Relaxed structures: Ni3In7 with Zn on 2 of 6 Ni sites

The cell and atoms relaxed within their starting symmetry. The learned potential PET-MAD chose the sites of any additives.

The crystal (In14Ni4Zn2), relaxed in r2SCAN:
{"group": "Fmm2", "cell": {"a": 9.247, "b": 13.172, "c": 13.474}, "sites": [["In", "8b", 0.25, 0.25, 0.266], ["In", "8c", 0, 0.1166, 0.6293], ["In", "8c", 0, 0.1303, 0.3912], ["In", "8d", 0.1647, 0, 0.8342], ["In", "8d", 0.1707, 0, 0.156], ["In", "16e", 0.1657, 0.1591, 0.9917], ["Ni", "8c", 0, 0.1803, 0.8174], ["Ni", "8d", 0.1483, 0, 0.4993], ["Zn", "8c", 0, 0.1769, 0.1734]]}
